Relaxed structures: C2/c Pd5B2(100) on Pmc21 AlGaN2(010) [wurtzite (10-10)]

3 cells of Pd5B2(100) on 5 of AlGaN2(010), with [010] along [001]; the film is strained by +2.5% and −4.4% in the plane and +0.8% along its normal. The learned potential PET-MAD placed the film on the substrate, for up to three pairs of terminations. DFT then relaxed up to 6 Å on each side of the interface, with the rest of the substrate held and the rest of the film rigid, and the same atoms of each slab alone.

The interface (40 Al, 24 B, 40 Ga, 80 N and 60 Pd atoms), relaxed in r2SCAN+rVV10:
244
Lattice="0 5.0877 0 -15.7073 0 0 0 0 48" pbc="T T F"
N -12.566 1.965 7.377
N -9.424 1.965 7.377
N -6.283 1.965 7.377
N -3.141 1.965 7.377
N 0 1.965 7.377
Ga -12.566 0.17 7.59
Ga -9.425 0.17 7.59
Ga -6.283 0.17 7.59
Ga -3.142 0.17 7.59
Ga 0 0.17 7.59
Al -14.135 2.531 8.139
Al -10.994 2.531 8.139
Al -7.853 2.531 8.139
Al -4.711 2.531 8.139
Al -1.57 2.531 8.139
N -14.136 4.422 8.245
N -10.995 4.422 8.245
N -7.853 4.422 8.245
N -4.712 4.422 8.245
N -1.57 4.422 8.245
N -14.137 1.895 9.981
N -10.995 1.895 9.981
N -7.854 1.895 9.981
N -4.713 1.895 9.981
N -1.571 1.895 9.981
Al -14.136 0.012 10.065
Al -10.995 0.012 10.065
Al -7.854 0.012 10.065
Al -4.712 0.012 10.065
Al -1.571 0.012 10.065
Ga -12.566 2.53 10.909
Ga -9.425 2.53 10.909
Ga -6.283 2.53 10.909
Ga -3.142 2.53 10.909
Ga -0.001 2.53 10.909
N -12.566 4.499 10.89
N -9.425 4.499 10.89
N -6.283 4.499 10.89
N -3.142 4.499 10.89
N 0 4.499 10.89
Ga -12.566 0.002 12.748
Ga -9.424 0.002 12.748
Ga -6.283 0.002 12.748
Ga -3.142 0.002 12.748
Ga 0 0.002 12.748
N -12.566 1.963 12.777
N -9.424 1.963 12.777
N -6.283 1.963 12.777
N -3.142 1.963 12.777
N 0 1.963 12.777
Al -14.137 2.544 13.649
Al -10.995 2.544 13.649
Al -7.854 2.544 13.649
Al -4.712 2.544 13.649
Al -1.571 2.544 13.649
N -14.137 4.433 13.687
N -10.995 4.433 13.687
N -7.854 4.433 13.687
N -4.712 4.433 13.687
N -1.571 4.433 13.687
N -14.137 1.889 15.414
N -10.995 1.889 15.414
N -7.854 1.889 15.414
N -4.712 1.889 15.414
N -1.571 1.889 15.414
Al -14.137 0 15.452
Al -10.995 0 15.452
Al -7.854 0 15.452
Al -4.712 0 15.452
Al -1.571 0 15.452
N -12.566 4.507 16.324
N -9.424 4.507 16.324
N -6.283 4.507 16.324
N -3.142 4.507 16.324
N 0 4.507 16.324
Ga -12.566 2.546 16.353
Ga -9.424 2.546 16.353
Ga -6.283 2.546 16.353
Ga -3.142 2.546 16.353
Ga 0 2.546 16.353
Ga -12.566 0.002 18.183
Ga -9.424 0.002 18.183
Ga -6.283 0.002 18.183
Ga -3.142 0.002 18.183
Ga 0 0.002 18.183
N -12.566 1.963 18.212
N -9.424 1.963 18.212
N -6.283 1.963 18.212
N -3.142 1.963 18.212
N 0 1.963 18.212
Al -14.137 2.544 19.084
Al -10.995 2.544 19.084
Al -7.854 2.544 19.084
Al -4.712 2.544 19.084
Al -1.571 2.544 19.084
N -14.137 4.433 19.122
N -10.995 4.433 19.122
N -7.854 4.433 19.122
N -4.712 4.433 19.122
N -1.571 4.433 19.122
N -14.137 1.889 20.849
N -10.995 1.889 20.849
N -7.854 1.889 20.849
N -4.712 1.889 20.849
N -1.571 1.889 20.849
Al -14.137 0 20.887
Al -10.995 0 20.887
Al -7.854 0 20.887
Al -4.712 0 20.887
Al -1.571 0 20.887
Ga -12.566 2.546 21.788
Ga -9.424 2.546 21.788
Ga -6.283 2.546 21.788
Ga -3.142 2.546 21.788
Ga 0 2.546 21.788
N -12.566 4.507 21.759
N -9.424 4.507 21.759
N -6.283 4.507 21.759
N -3.142 4.507 21.759
N 0 4.507 21.759
Ga -12.556 0.006 23.602
Ga -6.291 0.002 23.614
Ga -3.134 0.001 23.628
Ga -0.021 0.003 23.617
N -12.561 1.96 23.637
N -9.415 1.954 23.635
N -6.287 1.958 23.643
N -3.138 1.963 23.648
N -0.013 1.962 23.64
Ga -9.41 5.083 23.619
Al -14.146 2.549 24.477
Al -10.983 2.544 24.49
Al -7.856 2.537 24.519
Al -4.712 2.548 24.5
Al -1.573 2.554 24.537
N -14.128 4.432 24.51
N -10.993 4.429 24.54
N -4.729 4.433 24.54
N -7.844 4.427 24.579
N -1.572 4.445 24.588
N -14.15 1.876 26.233
N -10.971 1.861 26.244
N -7.875 1.856 26.283
N -4.711 1.876 26.266
N -1.57 1.889 26.312
Al -14.182 5.077 26.257
Al -10.932 5.064 26.309
Al -4.685 5.073 26.303
Al -7.894 5.053 26.37
Al -1.573 5.079 26.418
Ga -12.566 2.447 27.144
N -12.559 4.429 27.132
Ga -6.285 2.444 27.204
N -9.437 4.446 27.198
N -6.275 4.428 27.239
N -15.659 4.479 27.169
N -3.181 4.488 27.173
Ga -9.439 2.522 27.31
Ga -15.692 2.561 27.276
Ga -3.151 2.572 27.264
B -12.67 4.849 28.472
B -6.118 4.657 28.658
Pd -14.714 0.627 29.023
Pd -3.997 0.553 29.018
Pd -9.486 0.597 29.068
Pd -12.038 1.534 29.324
Pd -1.49 1.735 29.258
Pd -6.683 1.479 29.4
B -8.59 2.304 29.68
B -3.394 2.41 29.694
B -13.834 2.393 29.765
B -0.759 4.903 29.759
Pd -5.042 3.405 30.211
Pd -7.602 4.025 30.271
Pd -12.794 4.068 30.375
Pd -10.209 3.134 30.604
Pd -15.457 3.283 30.602
Pd -2.406 4.082 30.63
Pd -10.879 0.574 31.644
Pd -5.621 0.598 31.648
Pd -8.297 1.39 31.635
Pd -3.119 1.554 31.627
Pd -0.472 0.721 31.669
Pd -13.559 1.47 31.672
B -9.845 2.086 32.892
B -12.419 5.066 32.92
B -7.185 5.064 32.91
B -2.014 5.085 32.918
B -15.066 2.13 33.028
B -4.635 2.066 32.982
Pd -11.702 3.082 33.04
Pd -6.466 3.069 32.97
Pd -14.292 4.101 33.04
Pd -9.047 4.051 33.039
Pd -1.223 3.113 33.113
Pd -3.856 4.052 33.08
Pd -10.924 0.674 34.343
Pd -5.688 0.674 34.343
Pd -0.453 0.674 34.343
Pd -13.544 1.373 34.339
Pd -8.309 1.373 34.339
Pd -3.073 1.373 34.339
Pd -15.416 3.07 35.57
Pd -10.18 3.07 35.57
Pd -4.945 3.07 35.57
Pd -12.793 4.048 35.573
Pd -7.558 4.048 35.573
Pd -2.322 4.048 35.573
B -12.04 2.073 35.83
B -6.804 2.073 35.83
B -1.569 2.073 35.83
B -14.656 5.044 35.826
B -9.421 5.044 35.826
B -4.185 5.044 35.826
Pd -11.009 0.601 37.057
Pd -5.774 0.601 37.057
Pd -0.538 0.601 37.057
Pd -13.63 1.428 37.054
Pd -8.394 1.428 37.054
Pd -3.158 1.428 37.054
Pd -11.665 3.135 37.979
Pd -6.429 3.135 37.979
Pd -1.193 3.135 37.979
Pd -14.282 3.982 37.978
Pd -9.046 3.982 37.978
Pd -3.81 3.982 37.978
B -13.234 2.571 39.325
B -7.998 2.571 39.325
B -2.763 2.571 39.325
B -10.615 4.548 39.323
B -5.379 4.548 39.323
B -0.143 4.548 39.323
Pd -12.415 0.562 39.518
Pd -7.18 0.562 39.518
Pd -1.944 0.562 39.518
Pd -15.035 1.473 39.518
Pd -9.799 1.473 39.518
Pd -4.563 1.473 39.518
Pd -11.709 3.17 40.643
Pd -6.473 3.17 40.643
Pd -1.237 3.17 40.643
Pd -14.327 3.953 40.642
Pd -9.091 3.953 40.642
Pd -3.855 3.953 40.642

The strained slab of C2/c Pd5B2(100) alone (24 B and 60 Pd atoms), relaxed in r2SCAN+rVV10:
84
Lattice="0 5.0877 0 -15.7073 0 0 0 0 25.6" pbc="T T F"
Pd -14.61 0.403 7.072
Pd -9.375 0.404 7.071
Pd -4.138 0.404 7.071
Pd -11.993 1.571 7.071
Pd -6.757 1.569 7.072
Pd -1.52 1.569 7.072
B -13.876 2.259 7.541
B -8.64 2.259 7.541
B -3.403 2.26 7.541
B -11.258 4.803 7.542
B -6.021 4.801 7.541
B -0.786 4.801 7.541
Pd -15.491 3.146 8.407
Pd -10.255 3.147 8.406
Pd -5.019 3.145 8.405
Pd -12.873 3.915 8.408
Pd -7.637 3.916 8.406
Pd -2.401 3.915 8.407
Pd -10.934 0.562 9.523
Pd -5.698 0.561 9.523
Pd -0.462 0.562 9.523
Pd -13.552 1.409 9.522
Pd -8.317 1.41 9.522
Pd -3.081 1.409 9.522
B -15.063 2.05 10.846
B -4.592 2.049 10.846
B -9.827 2.05 10.847
B -12.445 5.005 10.844
B -7.209 5.005 10.844
B -1.973 5.005 10.844
Pd -11.694 3.022 10.933
Pd -6.459 3.022 10.932
Pd -1.223 3.023 10.933
Pd -14.312 4.031 10.934
Pd -9.076 4.032 10.933
Pd -3.841 4.031 10.934
Pd -10.914 0.632 12.229
Pd -5.678 0.632 12.229
Pd -0.442 0.632 12.229
Pd -13.534 1.33 12.225
Pd -8.298 1.33 12.225
Pd -3.062 1.33 12.225
Pd -15.406 3.027 13.456
Pd -10.17 3.027 13.456
Pd -4.934 3.027 13.456
Pd -12.783 4.006 13.459
Pd -7.547 4.006 13.459
Pd -2.312 4.006 13.459
B -12.03 2.031 13.716
B -6.794 2.031 13.716
B -1.558 2.031 13.716
B -14.646 5.001 13.712
B -9.41 5.001 13.712
B -4.175 5.001 13.712
Pd -10.999 0.559 14.943
Pd -5.763 0.559 14.943
Pd -0.527 0.559 14.943
Pd -13.619 1.386 14.941
Pd -8.384 1.386 14.941
Pd -3.148 1.386 14.941
Pd -11.655 3.093 15.865
Pd -6.419 3.093 15.865
Pd -1.183 3.093 15.865
Pd -14.272 3.939 15.864
Pd -9.036 3.939 15.864
Pd -3.8 3.939 15.864
B -13.224 2.528 17.212
B -7.988 2.528 17.212
B -2.752 2.528 17.212
B -10.605 4.505 17.209
B -5.369 4.505 17.209
B -0.133 4.505 17.209
Pd -12.405 0.52 17.404
Pd -7.169 0.52 17.404
Pd -1.933 0.52 17.404
Pd -15.025 1.431 17.404
Pd -9.789 1.431 17.404
Pd -4.553 1.431 17.404
Pd -11.699 3.127 18.529
Pd -6.463 3.127 18.529
Pd -1.227 3.127 18.529
Pd -14.316 3.911 18.528
Pd -9.081 3.911 18.528
Pd -3.845 3.911 18.528

The interface (40 Al, 24 B, 40 Ga, 80 N and 60 Pd atoms), relaxed in r2SCAN+rVV10:
244
Lattice="0 5.0877 0 -15.7073 0 0 0 0 46.08" pbc="T T F"
N -12.566 1.965 6.556
N -9.424 1.965 6.556
N -6.283 1.965 6.556
N -3.141 1.965 6.556
N 0 1.965 6.556
Ga -12.566 0.17 6.77
Ga -9.425 0.17 6.77
Ga -6.283 0.17 6.77
Ga -3.142 0.17 6.77
Ga 0 0.17 6.77
Al -14.135 2.531 7.318
Al -10.994 2.531 7.318
Al -7.853 2.531 7.318
Al -4.711 2.531 7.318
Al -1.57 2.531 7.318
N -14.136 4.422 7.425
N -10.995 4.422 7.425
N -7.853 4.422 7.425
N -4.712 4.422 7.425
N -1.57 4.422 7.425
Al -14.136 0.012 9.244
Al -10.995 0.012 9.244
Al -7.854 0.012 9.244
Al -4.712 0.012 9.244
Al -1.571 0.012 9.244
N -14.137 1.895 9.16
N -10.995 1.895 9.16
N -7.854 1.895 9.16
N -4.713 1.895 9.16
N -1.571 1.895 9.16
Ga -12.566 2.53 10.088
Ga -9.425 2.53 10.088
Ga -6.283 2.53 10.088
Ga -3.142 2.53 10.088
Ga -0.001 2.53 10.088
N -12.566 4.499 10.07
N -9.425 4.499 10.07
N -6.283 4.499 10.07
N -3.142 4.499 10.07
N 0 4.499 10.07
Ga -12.566 0.002 11.927
Ga -9.424 0.002 11.927
Ga -6.283 0.002 11.927
Ga -3.142 0.002 11.927
Ga 0 0.002 11.927
N -12.566 1.963 11.957
N -9.424 1.963 11.957
N -6.283 1.963 11.957
N -3.142 1.963 11.957
N 0 1.963 11.957
Al -14.137 2.544 12.829
Al -10.995 2.544 12.829
Al -7.854 2.544 12.829
Al -4.712 2.544 12.829
Al -1.571 2.544 12.829
N -14.137 4.433 12.866
N -10.995 4.433 12.866
N -7.854 4.433 12.866
N -4.712 4.433 12.866
N -1.571 4.433 12.866
Al -14.137 0 14.631
Al -10.995 0 14.631
Al -7.854 0 14.631
Al -4.712 0 14.631
Al -1.571 0 14.631
N -14.137 1.889 14.594
N -10.995 1.889 14.594
N -7.854 1.889 14.594
N -4.712 1.889 14.594
N -1.571 1.889 14.594
Ga -12.566 2.546 15.532
Ga -9.424 2.546 15.532
Ga -6.283 2.546 15.532
Ga -3.142 2.546 15.532
Ga 0 2.546 15.532
N -12.566 4.507 15.503
N -9.424 4.507 15.503
N -6.283 4.507 15.503
N -3.142 4.507 15.503
N 0 4.507 15.503
Ga -12.566 0.002 17.363
Ga -9.424 0.002 17.363
Ga -6.283 0.002 17.363
Ga -3.142 0.002 17.363
Ga 0 0.002 17.363
N -12.566 1.963 17.392
N -9.424 1.963 17.392
N -6.283 1.963 17.392
N -3.142 1.963 17.392
N 0 1.963 17.392
Al -14.137 2.544 18.264
Al -10.995 2.544 18.264
Al -7.854 2.544 18.264
Al -4.712 2.544 18.264
Al -1.571 2.544 18.264
N -14.137 4.433 18.301
N -10.995 4.433 18.301
N -7.854 4.433 18.301
N -4.712 4.433 18.301
N -1.571 4.433 18.301
N -14.137 1.889 20.029
N -10.995 1.889 20.029
N -7.854 1.889 20.029
N -4.712 1.889 20.029
N -1.571 1.889 20.029
Al -14.137 0 20.066
Al -10.995 0 20.066
Al -7.854 0 20.066
Al -4.712 0 20.066
Al -1.571 0 20.066
N -12.566 4.507 20.938
N -9.424 4.507 20.938
N -6.283 4.507 20.938
N -3.142 4.507 20.938
N 0 4.507 20.938
Ga -12.566 2.546 20.967
Ga -9.424 2.546 20.967
Ga -6.283 2.546 20.967
Ga -3.142 2.546 20.967
Ga 0 2.546 20.967
Ga -15.706 0 22.784
Ga -12.557 0.007 22.783
Ga -9.425 0.004 22.787
Ga -3.137 0.001 22.779
N -15.706 1.957 22.826
N -12.554 1.963 22.832
N -9.424 1.961 22.837
N -6.285 1.957 22.834
N -3.139 1.956 22.826
Ga -6.282 5.086 22.79
Al -14.134 2.547 23.684
Al -7.853 2.542 23.709
Al -4.706 2.543 23.698
Al -1.571 2.541 23.702
Al -10.989 2.555 23.717
N -14.125 4.43 23.69
N -10.992 4.443 23.717
N -7.861 4.428 23.707
N -4.706 4.428 23.688
N -1.57 4.426 23.688
Al -10.993 0.008 25.483
N -14.136 1.867 25.458
N -10.99 1.897 25.509
N -7.846 1.857 25.505
N -4.695 1.856 25.475
N -1.572 1.854 25.48
Al -7.857 5.045 25.483
Al -14.132 5.058 25.458
Al -4.687 5.057 25.461
Al -1.575 5.052 25.462
N -15.702 4.413 26.201
N -6.266 4.404 26.194
N -9.431 4.449 26.319
N -3.133 4.423 26.256
N -12.563 4.483 26.317
Ga -6.252 2.507 26.414
Ga -0.003 2.504 26.409
Ga -12.583 2.557 26.44
Ga -9.416 2.518 26.499
Ga -3.133 2.511 26.474
Pd -3.077 0.361 28.117
Pd -8.409 0.483 28.105
Pd -13.315 0.665 28.062
Pd -10.898 4.524 28.158
Pd -0.323 4.723 28.24
Pd -5.814 4.758 28.196
Pd -15.53 2.117 29.037
Pd -5.13 2.161 29.042
Pd -2.484 2.973 29.128
Pd -10.358 2.037 29.198
Pd -7.751 3.055 29.198
Pd -12.969 3.164 29.259
B -1.631 1.024 29.482
B -6.932 1.071 29.484
B -9.55 4.063 29.617
B -4.299 4.084 29.57
B -12.173 1.156 29.665
B -14.822 3.983 29.744
Pd -13.822 0.492 30.776
Pd -8.514 0.476 30.799
Pd -3.323 0.525 30.755
Pd -11.161 4.746 30.828
Pd -0.74 4.735 30.845
Pd -5.898 4.788 30.817
Pd -11.818 2.2 31.705
Pd -6.552 2.243 31.672
Pd -1.321 2.197 31.676
Pd -14.437 3.024 31.716
Pd -9.192 3.012 31.689
Pd -3.932 3.051 31.663
B -13.387 1.53 32.948
B -8.129 1.544 32.901
B -2.907 1.561 32.909
B -10.76 3.675 32.939
B -5.514 3.671 32.932
B -0.316 3.656 32.971
Pd -15.237 0.543 33.249
Pd -9.987 0.548 33.237
Pd -4.752 0.559 33.223
Pd -12.617 4.672 33.247
Pd -7.367 4.677 33.234
Pd -2.153 4.686 33.243
Pd -11.884 2.255 34.411
Pd -6.648 2.255 34.411
Pd -1.413 2.255 34.411
Pd -14.499 2.954 34.415
Pd -9.264 2.954 34.415
Pd -4.028 2.954 34.415
Pd -13.741 0.554 35.673
Pd -8.505 0.554 35.673
Pd -3.27 0.554 35.673
Pd -11.122 4.651 35.676
Pd -5.886 4.651 35.676
Pd -0.651 4.651 35.676
B -15.602 1.544 35.8
B -10.366 1.544 35.8
B -5.13 1.544 35.8
B -12.98 3.662 35.81
B -7.745 3.662 35.81
B -2.509 3.662 35.81
Pd -11.876 2.182 37.105
Pd -6.641 2.182 37.105
Pd -1.405 2.182 37.105
Pd -14.493 3.011 37.106
Pd -9.257 3.011 37.106
Pd -4.021 3.011 37.106
Pd -15.19 0.44 38.217
Pd -9.954 0.44 38.217
Pd -4.718 0.44 38.217
Pd -12.571 4.751 38.216
Pd -7.336 4.751 38.216
Pd -2.1 4.751 38.216
B -11.553 1.327 39.092
B -6.318 1.327 39.092
B -1.082 1.327 39.092
B -14.171 3.866 39.092
B -8.936 3.866 39.092
B -3.7 3.866 39.092
Pd -13.438 2.003 39.571
Pd -8.202 2.003 39.571
Pd -2.966 2.003 39.571
Pd -10.821 3.188 39.571
Pd -5.585 3.188 39.571
Pd -0.349 3.188 39.571

The strained slab of C2/c Pd5B2(100) alone (24 B and 60 Pd atoms), relaxed in r2SCAN+rVV10:
84
Lattice="0 5.0877 0 -15.7073 0 0 0 0 25.6" pbc="T T F"
Pd -13.679 0.397 7.063
Pd -8.443 0.397 7.063
Pd -3.208 0.397 7.063
Pd -11.061 4.776 7.063
Pd -5.825 4.776 7.063
Pd -0.59 4.777 7.063
Pd -15.55 2.122 8.193
Pd -10.314 2.122 8.193
Pd -5.078 2.122 8.193
Pd -12.932 3.051 8.193
Pd -7.696 3.051 8.193
Pd -2.46 3.051 8.193
B -12.162 1.058 8.378
B -6.926 1.058 8.378
B -1.69 1.059 8.378
B -14.78 4.114 8.378
B -9.544 4.114 8.378
B -4.309 4.114 8.378
Pd -13.714 0.45 9.735
Pd -8.478 0.45 9.735
Pd -3.242 0.45 9.735
Pd -11.096 4.723 9.736
Pd -5.86 4.723 9.736
Pd -0.624 4.723 9.736
Pd -11.762 2.178 10.635
Pd -6.526 2.178 10.635
Pd -1.29 2.178 10.635
Pd -14.38 2.995 10.637
Pd -9.144 2.995 10.637
Pd -3.908 2.995 10.637
B -13.368 1.516 11.832
B -8.132 1.516 11.832
B -2.896 1.516 11.832
B -10.75 3.656 11.834
B -5.514 3.656 11.834
B -0.278 3.656 11.834
Pd -15.215 0.525 12.178
Pd -9.979 0.525 12.178
Pd -4.743 0.525 12.178
Pd -12.596 4.648 12.177
Pd -7.361 4.648 12.177
Pd -2.125 4.648 12.177
Pd -11.882 2.237 13.352
Pd -6.647 2.237 13.352
Pd -1.411 2.237 13.352
Pd -14.498 2.936 13.356
Pd -9.262 2.936 13.356
Pd -4.026 2.936 13.356
Pd -13.74 0.537 14.613
Pd -8.504 0.537 14.613
Pd -3.268 0.537 14.613
Pd -11.121 4.633 14.617
Pd -5.885 4.633 14.617
Pd -0.649 4.633 14.617
B -15.6 1.526 14.741
B -10.364 1.526 14.741
B -5.128 1.526 14.741
B -12.979 3.644 14.751
B -7.743 3.644 14.751
B -2.507 3.644 14.751
Pd -11.875 2.164 16.045
Pd -6.639 2.164 16.045
Pd -1.403 2.164 16.045
Pd -14.491 2.993 16.047
Pd -9.256 2.993 16.047
Pd -4.02 2.993 16.047
Pd -15.188 0.422 17.158
Pd -9.952 0.422 17.158
Pd -4.717 0.422 17.158
Pd -12.57 4.733 17.156
Pd -7.334 4.733 17.156
Pd -2.098 4.733 17.156
B -11.552 1.309 18.032
B -6.316 1.309 18.032
B -1.08 1.309 18.032
B -14.17 3.848 18.033
B -8.934 3.848 18.033
B -3.698 3.848 18.033
Pd -13.436 1.986 18.512
Pd -8.2 1.986 18.512
Pd -2.965 1.986 18.512
Pd -10.819 3.17 18.512
Pd -5.583 3.17 18.512
Pd -0.347 3.17 18.512

The interface (40 Al, 24 B, 40 Ga, 80 N and 60 Pd atoms), relaxed in r2SCAN+rVV10:
244
Lattice="0 5.0877 0 -15.7073 0 0 0 0 48" pbc="T T F"
N -12.566 1.965 7.431
N -9.424 1.965 7.431
N -6.283 1.965 7.431
N -3.141 1.965 7.431
N 0 1.965 7.431
Ga -12.566 0.17 7.645
Ga -9.425 0.17 7.645
Ga -6.283 0.17 7.645
Ga -3.142 0.17 7.645
Ga 0 0.17 7.645
Al -14.135 2.531 8.194
Al -10.994 2.531 8.194
Al -7.853 2.531 8.194
Al -4.711 2.531 8.194
Al -1.57 2.531 8.194
N -14.136 4.422 8.3
N -10.995 4.422 8.3
N -7.853 4.422 8.3
N -4.712 4.422 8.3
N -1.57 4.422 8.3
N -14.137 1.895 10.035
N -10.995 1.895 10.035
N -7.854 1.895 10.035
N -4.713 1.895 10.035
N -1.571 1.895 10.035
Al -14.136 0.012 10.119
Al -10.995 0.012 10.119
Al -7.854 0.012 10.119
Al -4.712 0.012 10.119
Al -1.571 0.012 10.119
N -12.566 4.499 10.945
N -9.425 4.499 10.945
N -6.283 4.499 10.945
N -3.142 4.499 10.945
N 0 4.499 10.945
Ga -12.566 2.53 10.963
Ga -9.425 2.53 10.963
Ga -6.283 2.53 10.963
Ga -3.142 2.53 10.963
Ga -0.001 2.53 10.963
Ga -12.566 0.002 12.803
Ga -9.424 0.002 12.803
Ga -6.283 0.002 12.803
Ga -3.142 0.002 12.803
Ga 0 0.002 12.803
N -12.566 1.963 12.832
N -9.424 1.963 12.832
N -6.283 1.963 12.832
N -3.142 1.963 12.832
N 0 1.963 12.832
Al -14.137 2.544 13.704
Al -10.995 2.544 13.704
Al -7.854 2.544 13.704
Al -4.712 2.544 13.704
Al -1.571 2.544 13.704
N -14.137 4.433 13.741
N -10.995 4.433 13.741
N -7.854 4.433 13.741
N -4.712 4.433 13.741
N -1.571 4.433 13.741
Al -14.137 0 15.506
Al -10.995 0 15.506
Al -7.854 0 15.506
Al -4.712 0 15.506
Al -1.571 0 15.506
N -14.137 1.889 15.469
N -10.995 1.889 15.469
N -7.854 1.889 15.469
N -4.712 1.889 15.469
N -1.571 1.889 15.469
Ga -12.566 2.546 16.407
Ga -9.424 2.546 16.407
Ga -6.283 2.546 16.407
Ga -3.142 2.546 16.407
Ga 0 2.546 16.407
N -12.566 4.507 16.378
N -9.424 4.507 16.378
N -6.283 4.507 16.378
N -3.142 4.507 16.378
N 0 4.507 16.378
Ga -12.566 0.002 18.238
Ga -9.424 0.002 18.238
Ga -6.283 0.002 18.238
Ga -3.142 0.002 18.238
Ga 0 0.002 18.238
N -12.566 1.963 18.267
N -9.424 1.963 18.267
N -6.283 1.963 18.267
N -3.142 1.963 18.267
N 0 1.963 18.267
Al -14.137 2.544 19.139
Al -10.995 2.544 19.139
Al -7.854 2.544 19.139
Al -4.712 2.544 19.139
Al -1.571 2.544 19.139
N -14.137 4.433 19.176
N -10.995 4.433 19.176
N -7.854 4.433 19.176
N -4.712 4.433 19.176
N -1.571 4.433 19.176
Al -14.137 0 20.941
Al -10.995 0 20.941
Al -7.854 0 20.941
Al -4.712 0 20.941
Al -1.571 0 20.941
N -14.137 1.889 20.904
N -10.995 1.889 20.904
N -7.854 1.889 20.904
N -4.712 1.889 20.904
N -1.571 1.889 20.904
Ga -12.566 2.546 21.842
Ga -9.424 2.546 21.842
Ga -6.283 2.546 21.842
Ga -3.142 2.546 21.842
Ga 0 2.546 21.842
N -12.566 4.507 21.813
N -9.424 4.507 21.813
N -6.283 4.507 21.813
N -3.142 4.507 21.813
N 0 4.507 21.813
Ga -15.705 0.004 23.66
Ga -12.567 0.005 23.664
Ga -9.426 0.003 23.663
N -12.568 1.963 23.7
N -9.422 1.961 23.702
N -6.284 1.952 23.71
N -3.141 1.953 23.707
N -0.001 1.961 23.702
Ga -6.288 5.08 23.67
Ga -3.139 5.082 23.666
Al -7.857 2.544 24.586
Al -4.712 2.528 24.576
Al -1.567 2.545 24.577
Al -14.137 2.552 24.571
Al -10.995 2.551 24.566
N -14.14 4.438 24.579
N -10.996 4.437 24.579
N -7.861 4.431 24.585
N -4.71 4.413 24.584
N -1.567 4.432 24.581
N -14.135 1.876 26.347
N -10.996 1.873 26.336
N -4.705 1.832 26.371
N -7.863 1.865 26.366
N -1.558 1.87 26.355
Al -4.716 5.017 26.361
Al -14.148 5.072 26.359
Al -10.989 5.07 26.36
Al -7.875 5.061 26.369
Al -1.547 5.066 26.357
N -12.571 4.439 27.103
N -6.297 4.416 27.13
N -3.126 4.429 27.14
N -15.701 4.455 27.176
N -9.439 4.45 27.174
Ga -15.695 2.535 27.335
Ga -12.561 2.526 27.268
Ga -9.439 2.535 27.325
Ga -6.299 2.503 27.32
Ga -3.117 2.518 27.301
Pd -15.417 0.482 29.016
Pd -9.758 0.503 29.011
Pd -4.727 1.001 28.952
Pd -7.041 4.641 29.124
Pd -2.391 4.738 29.12
Pd -12.608 4.894 29.123
Pd -7.19 2.092 29.925
Pd -2.046 2.181 29.916
Pd -12.389 2.305 29.884
Pd -15.06 3.058 29.97
Pd -9.761 3.08 30.008
Pd -4.657 3.371 30.2
B -10.741 1.293 30.663
B -0.309 1.381 30.762
B -5.445 1.46 30.81
B -8.052 3.941 30.779
B -13.368 3.961 30.786
B -2.822 3.882 30.902
Pd -14.109 0.759 31.54
Pd -8.937 0.684 31.63
Pd -3.651 0.703 31.638
Pd -11.523 4.635 31.627
Pd -1.006 4.627 31.605
Pd -6.349 4.796 31.732
Pd -11.329 2.074 32.697
Pd -0.828 2.068 32.74
Pd -6.068 2.189 32.758
Pd -13.93 3.309 32.76
Pd -8.704 3.26 32.752
Pd -3.423 3.273 32.836
B -13.189 1.389 33.374
B -7.93 1.374 33.376
B -2.702 1.374 33.406
B -10.57 3.97 33.403
B -5.311 4.034 33.411
B -0.101 3.974 33.416
Pd -14.807 0.541 34.397
Pd -9.571 0.541 34.397
Pd -4.335 0.541 34.397
Pd -12.195 4.861 34.394
Pd -6.959 4.861 34.394
Pd -1.724 4.861 34.394
Pd -12.891 2.318 35.349
Pd -7.656 2.318 35.349
Pd -2.42 2.318 35.349
Pd -15.505 3.086 35.353
Pd -10.269 3.086 35.353
Pd -5.033 3.086 35.353
B -14.525 1.539 36.423
B -9.29 1.539 36.423
B -4.054 1.539 36.423
B -11.909 3.866 36.422
B -6.673 3.866 36.422
B -1.437 3.866 36.422
Pd -11.132 0.67 36.945
Pd -5.896 0.67 36.945
Pd -0.66 0.67 36.945
Pd -13.748 4.738 36.951
Pd -8.513 4.738 36.951
Pd -3.277 4.738 36.951
Pd -13.236 2.281 38.025
Pd -8.001 2.281 38.025
Pd -2.765 2.281 38.025
Pd -10.62 3.13 38.026
Pd -5.384 3.13 38.026
Pd -0.148 3.13 38.026
B -11.561 1.695 39.372
B -6.325 1.695 39.372
B -1.089 1.695 39.372
B -14.179 3.716 39.368
B -8.943 3.716 39.368
B -3.707 3.716 39.368
Pd -14.985 0.606 39.498
Pd -9.749 0.606 39.498
Pd -4.514 0.606 39.498
Pd -12.366 4.806 39.5
Pd -7.13 4.806 39.5
Pd -1.894 4.806 39.5
Pd -13.065 2.322 40.67
Pd -7.829 2.322 40.67
Pd -2.594 2.322 40.67
Pd -15.682 3.091 40.67
Pd -10.446 3.091 40.67
Pd -5.211 3.091 40.67
